Relaxed crystal structures

BaNiGe3 (I4mm), relaxed in r2SCAN:
{"group": "I4mm", "cell": {"a": 4.479, "c": 10.123}, "sites": [["Ba", "2a", 0, 0, 0], ["Ni", "2a", 0, 0, 0.3472], ["Ge", "2a", 0, 0, 0.5928], ["Ge", "4b", 0, 0.5, 0.2501]]}
